Relaxed structures from a DFT study of an NbOI2-type monolayer of NbOI2; at -4% biaxial strain

They can include metastable forms, forms that only their symmetry keeps from distorting, and reference structures, such as a clean host or a free molecule. Many lattices were held, and may come from another functional.

A free-standing sheet (4 I, 2 Nb and 2 O atoms), relaxed in r2SCAN+rVV10:
8
Lattice="3.7381 0 0 0 7.2107 0 0 0 19" pbc="T T F"
I 0.048 7.202 7.199
I 0.047 3.58 7.561
O 1.917 5.57 9.434
Nb 0.048 1.505 9.507
O 1.917 1.641 9.632
Nb 0.048 5.705 9.558
I 0.047 3.631 11.505
I 0.048 0.009 11.866

A free-standing sheet (4 I, 2 Nb and 2 O atoms), relaxed in r2SCAN+rVV10:
8
Lattice="3.7381 0 0 0 7.2107 0 0 0 19" pbc="T T F"
I 0.048 0 7.169
I 0.048 3.605 7.528
Nb 0.048 1.506 9.5
O 1.917 1.655 9.5
O 1.917 5.556 9.5
Nb 0.048 5.705 9.5
I 0.048 3.605 11.472
I 0.048 0 11.831

A free-standing sheet (4 I, 2 Nb and 2 O atoms), relaxed in r2SCAN:
8
Lattice="3.7589 0 0 0 7.248 0 0 0 19" pbc="T T F"
I 0.048 7.245 7.2
I 0.048 3.61 7.571
Nb 0.048 1.512 9.519
O 1.927 5.625 9.476
Nb 0.048 5.736 9.547
O 1.927 1.621 9.59
I 0.048 3.638 11.494
I 0.048 0.004 11.866

A free-standing sheet (4 I, 2 Nb and 2 O atoms), relaxed in r2SCAN:
8
Lattice="3.7589 0 0 0 7.248 0 0 0 19" pbc="T T F"
I 0.048 0 7.168
I 0.048 3.624 7.539
Nb 0.048 1.512 9.5
O 1.927 1.626 9.5
O 1.927 5.622 9.5
Nb 0.048 5.736 9.5
I 0.048 3.624 11.461
I 0.048 0 11.832

A free-standing sheet (4 I, 2 Nb and 2 O atoms), relaxed in PBEsol:
8
Lattice="3.7054 0 0 0 7.1678 0 0 0 19" pbc="T T F"
I 0.047 7.153 7.222
I 0.047 3.544 7.565
O 1.9 5.483 9.386
Nb 0.047 1.503 9.499
Nb 0.047 5.664 9.566
O 1.9 1.685 9.68
I 0.047 3.624 11.501
I 0.047 0.014 11.843

A free-standing sheet (4 I, 2 Nb and 2 O atoms), relaxed in PBEsol:
8
Lattice="3.7054 0 0 0 7.1678 0 0 0 19" pbc="T T F"
I 0.047 0 7.194
I 0.047 3.584 7.529
Nb 0.047 1.504 9.5
O 1.9 1.72 9.5
O 1.9 5.448 9.5
Nb 0.047 5.663 9.5
I 0.047 3.584 11.471
I 0.047 0 11.806

A free-standing sheet (4 I, 2 Nb and 2 O atoms), relaxed in LDA:
8
Lattice="3.6804 0 0 0 7.1061 0 0 0 19" pbc="T T F"
I 0.047 7.088 7.234
I 0.047 3.511 7.569
O 1.887 5.417 9.373
Nb 0.047 1.493 9.496
Nb 0.047 5.613 9.569
O 1.887 1.689 9.693
I 0.047 3.595 11.497
I 0.047 0.018 11.832

A free-standing sheet (4 I, 2 Nb and 2 O atoms), relaxed in LDA:
8
Lattice="3.6804 0 0 0 7.1061 0 0 0 19" pbc="T T F"
I 0.047 0 7.206
I 0.047 3.553 7.531
Nb 0.047 1.494 9.5
O 1.887 1.734 9.5
O 1.887 5.372 9.5
Nb 0.047 5.612 9.5
I 0.047 3.553 11.469
I 0.047 0 11.794
